Relaxed structures from a DFT study of gaseous Fe(PF3)2; name: bis(trifluorophosphine)iron

They can include metastable forms and fragments. An ion may have rearranged or come apart. Learned potentials proposed many of the starting structures.

The neutral form of Fe(PF3)2 (6 F, 1 Fe and 2 P atoms, triplet), relaxed in ωB97X-D3(BJ):
9
pbc="F F F"
Fe -1.409 -0.063 0.778
F 1.02 -1.92 0.027
P 0.422 -0.998 1.153
F 0.717 -1.976 2.36
F 1.684 -0.081 1.354
F -1.742 1.945 -1.783
P -0.819 0.981 -0.934
F -0.273 0.143 -2.149
F 0.399 1.969 -0.805

The cation of Fe(PF3)2 (6 F, 1 Fe and 2 P atoms, charge +1, quartet), relaxed in ωB97X-D3(BJ):
9
pbc="F F F"
Fe -0.001 -0.001 0
F 3.137 0.593 -0.783
P 1.764 0.362 -1.434
F 1.645 1.583 -2.36
F 2.076 -0.762 -2.436
F -1.669 -1.613 2.323
P -1.764 -0.362 1.434
F -3.147 -0.539 0.786
F -2.041 0.74 2.47

The anion of Fe(PF3)2 (6 F, 1 Fe and 2 P atoms, charge -1, quartet), relaxed in ωB97X-D3(BJ):
9
pbc="F F F"
Fe -1.498 -0.075 0.812
F 1.027 -1.92 0.013
P 0.366 -0.949 1.107
F 0.717 -1.943 2.33
F 1.691 -0.071 1.324
F -1.711 1.888 -1.793
P -0.799 0.927 -0.872
F -0.19 0.148 -2.136
F 0.396 1.995 -0.785
